Relaxed structures: Y4Ni3Bi8

One point defect at a time was put into Y4Ni3Bi8: Ni vacancy (site 3 of 3); Bi-on-Ni antisite (site 3 of 3); Ni interstitial. The perfect cell has 30 atoms. Its lattice was held, and the atoms relaxed.

Y4Ni3Bi8 (P-4m2), relaxed in r2SCAN:
{"group": "P-4m2", "cell": {"a": 4.507, "c": 18.808}, "sites": [["Bi", "2e", 0, 0, 0.2502], ["Bi", "2f", 0.5, 0.5, 0.2512], ["Bi", "2g", 0, 0.5, 0.0723], ["Bi", "2g", 0, 0.5, 0.5673], ["Ni", "1a", 0, 0, 0], ["Ni", "1b", 0.5, 0.5, 0], ["Ni", "1c", 0.5, 0.5, 0.5], ["Y", "2g", 0, 0.5, 0.3861], ["Y", "2g", 0, 0.5, 0.8846]]}

Y4Ni3Bi8 (P-4m2), relaxed in PBEsol:
{"group": "P-4m2", "cell": {"a": 4.474, "c": 18.41}, "sites": [["Bi", "2e", 0, 0, 0.2509], ["Bi", "2f", 0.5, 0.5, 0.2513], ["Bi", "2g", 0, 0.5, 0.0759], ["Bi", "2g", 0, 0.5, 0.5699], ["Ni", "1a", 0, 0, 0], ["Ni", "1b", 0.5, 0.5, 0], ["Ni", "1c", 0.5, 0.5, 0.5], ["Y", "2g", 0, 0.5, 0.3873], ["Y", "2g", 0, 0.5, 0.886]]}

Y4Ni3Bi8 (P-4m2), relaxed in r2SCAN+rVV10:
{"group": "P-4m2", "cell": {"a": 4.487, "c": 18.671}, "sites": [["Bi", "2e", 0, 0, 0.2503], ["Bi", "2f", 0.5, 0.5, 0.2512], ["Bi", "2g", 0, 0.5, 0.0731], ["Bi", "2g", 0, 0.5, 0.5678], ["Ni", "1a", 0, 0, 0], ["Ni", "1b", 0.5, 0.5, 0], ["Ni", "1c", 0.5, 0.5, 0.5], ["Y", "2g", 0, 0.5, 0.3861], ["Y", "2g", 0, 0.5, 0.8847]]}

A neutral Ni vacancy (site 3 of 3) in Y4Ni3Bi8 (P-4m2), 30-atom cell, relaxed in r2SCAN:
{"group": "I-42m", "cell": {"a": 6.374, "c": 37.616}, "sites": [["Bi", "4e", 0, 0, 0.124], ["Bi", "4e", 0, 0, 0.3755], ["Bi", "8h", 0, 0.5, 0.1241], ["Bi", "8i", 0.2406, 0.2406, 0.0315], ["Bi", "8i", 0.2499, 0.2499, 0.7862], ["Ni", "2b", 0, 0, 0.5], ["Ni", "4d", 0, 0.5, 0.25], ["Ni", "4e", 0, 0, 0.2498], ["Y", "8i", 0.2442, 0.2442, 0.443], ["Y", "8i", 0.249, 0.249, 0.692]]}

A neutral Ni vacancy (site 3 of 3) in Y4Ni3Bi8 (P-4m2), 30-atom cell, relaxed in PBEsol:
{"group": "I-42m", "cell": {"a": 6.327, "c": 36.82}, "sites": [["Bi", "4e", 0, 0, 0.1239], ["Bi", "4e", 0, 0, 0.3756], ["Bi", "8h", 0, 0.5, 0.124], ["Bi", "8i", 0.2381, 0.2381, 0.0323], ["Bi", "8i", 0.2494, 0.2494, 0.7879], ["Ni", "2b", 0, 0, 0.5], ["Ni", "4d", 0, 0.5, 0.25], ["Ni", "4e", 0, 0, 0.25], ["Y", "8i", 0.2424, 0.2424, 0.4431], ["Y", "8i", 0.2487, 0.2487, 0.6928]]}

A neutral Ni vacancy (site 3 of 3) in Y4Ni3Bi8 (P-4m2), 30-atom cell, relaxed in r2SCAN+rVV10:
{"group": "I-42m", "cell": {"a": 6.346, "c": 37.342}, "sites": [["Bi", "4e", 0, 0, 0.124], ["Bi", "4e", 0, 0, 0.3756], ["Bi", "8h", 0, 0.5, 0.1241], ["Bi", "8i", 0.2398, 0.2398, 0.0316], ["Bi", "8i", 0.2498, 0.2498, 0.7866], ["Ni", "2b", 0, 0, 0.5], ["Ni", "4d", 0, 0.5, 0.25], ["Ni", "4e", 0, 0, 0.2499], ["Y", "8i", 0.2442, 0.2442, 0.4429], ["Y", "8i", 0.249, 0.249, 0.692]]}

A neutral Bi-on-Ni antisite (site 3 of 3) in Y4Ni3Bi8 (P-4m2), 30-atom cell, relaxed in r2SCAN:
{"group": "I-42m", "cell": {"a": 6.374, "c": 37.616}, "sites": [["Bi", "2a", 0, 0, 0], ["Bi", "4e", 0, 0, 0.1283], ["Bi", "4e", 0, 0, 0.3735], ["Bi", "8h", 0, 0.5, 0.1285], ["Bi", "8i", 0.2193, 0.2193, 0.5439], ["Bi", "8i", 0.2488, 0.2488, 0.2862], ["Ni", "2b", 0, 0, 0.5], ["Ni", "4d", 0, 0.5, 0.25], ["Ni", "4e", 0, 0, 0.2496], ["Y", "8i", 0.2376, 0.2376, 0.9369], ["Y", "8i", 0.2486, 0.2486, 0.1945]]}

A neutral Bi-on-Ni antisite (site 3 of 3) in Y4Ni3Bi8 (P-4m2), 30-atom cell, relaxed in PBEsol:
{"group": "I-42m", "cell": {"a": 6.327, "c": 36.82}, "sites": [["Bi", "2a", 0, 0, 0], ["Bi", "4e", 0, 0, 0.1282], ["Bi", "4e", 0, 0, 0.3734], ["Bi", "8h", 0, 0.5, 0.1282], ["Bi", "8i", 0.2199, 0.2199, 0.5451], ["Bi", "8i", 0.2492, 0.2492, 0.2877], ["Ni", "2b", 0, 0, 0.5], ["Ni", "4d", 0, 0.5, 0.25], ["Ni", "4e", 0, 0, 0.2497], ["Y", "8i", 0.2376, 0.2376, 0.9377], ["Y", "8i", 0.2487, 0.2487, 0.1951]]}

A neutral Bi-on-Ni antisite (site 3 of 3) in Y4Ni3Bi8 (P-4m2), 30-atom cell, relaxed in r2SCAN+rVV10:
{"group": "I-42m", "cell": {"a": 6.346, "c": 37.342}, "sites": [["Bi", "2a", 0, 0, 0], ["Bi", "4e", 0, 0, 0.1283], ["Bi", "4e", 0, 0, 0.3734], ["Bi", "8h", 0, 0.5, 0.1284], ["Bi", "8i", 0.2196, 0.2196, 0.5441], ["Bi", "8i", 0.2489, 0.2489, 0.2865], ["Ni", "2b", 0, 0, 0.5], ["Ni", "4d", 0, 0.5, 0.25], ["Ni", "4e", 0, 0, 0.2496], ["Y", "8i", 0.2376, 0.2376, 0.9371], ["Y", "8i", 0.2488, 0.2488, 0.1945]]}

A neutral Ni interstitial in Y4Ni3Bi8 (P-4m2), 30-atom cell, relaxed in r2SCAN:
{"group": "I-42m", "cell": {"a": 6.374, "c": 37.616}, "sites": [["Bi", "4e", 0, 0, 0.1248], ["Bi", "4e", 0, 0, 0.375], ["Bi", "8h", 0, 0.5, 0.1246], ["Bi", "8i", 0.2425, 0.2425, 0.9656], ["Bi", "8i", 0.25, 0.25, 0.7138], ["Ni", "2b", 0, 0, 0.5], ["Ni", "4c", 0, 0.5, 0], ["Ni", "4d", 0, 0.5, 0.25], ["Ni", "4e", 0, 0, 0.2497], ["Y", "8i", 0.245, 0.245, 0.5575], ["Y", "8i", 0.2491, 0.2491, 0.3075]]}

A neutral Ni interstitial in Y4Ni3Bi8 (P-4m2), 30-atom cell, relaxed in PBEsol:
{"group": "I-42m", "cell": {"a": 6.327, "c": 36.82}, "sites": [["Bi", "4e", 0, 0, 0.1247], ["Bi", "4e", 0, 0, 0.3751], ["Bi", "8h", 0, 0.5, 0.1246], ["Bi", "8i", 0.2412, 0.2412, 0.9642], ["Bi", "8i", 0.2497, 0.2497, 0.2121], ["Ni", "2b", 0, 0, 0.5], ["Ni", "4c", 0, 0.5, 0], ["Ni", "4d", 0, 0.5, 0.25], ["Ni", "4e", 0, 0, 0.2497], ["Y", "8i", 0.2444, 0.2444, 0.5569], ["Y", "8i", 0.2486, 0.2486, 0.3068]]}

A neutral Ni interstitial in Y4Ni3Bi8 (P-4m2), 30-atom cell, relaxed in r2SCAN+rVV10:
{"group": "I-42m", "cell": {"a": 6.346, "c": 37.342}, "sites": [["Bi", "4e", 0, 0, 0.1249], ["Bi", "4e", 0, 0, 0.3751], ["Bi", "8h", 0, 0.5, 0.1246], ["Bi", "8i", 0.242, 0.242, 0.9653], ["Bi", "8i", 0.25, 0.25, 0.2134], ["Ni", "2b", 0, 0, 0.5], ["Ni", "4c", 0, 0.5, 0], ["Ni", "4d", 0, 0.5, 0.25], ["Ni", "4e", 0, 0, 0.2497], ["Y", "8i", 0.2453, 0.2453, 0.5575], ["Y", "8i", 0.2491, 0.2491, 0.3075]]}
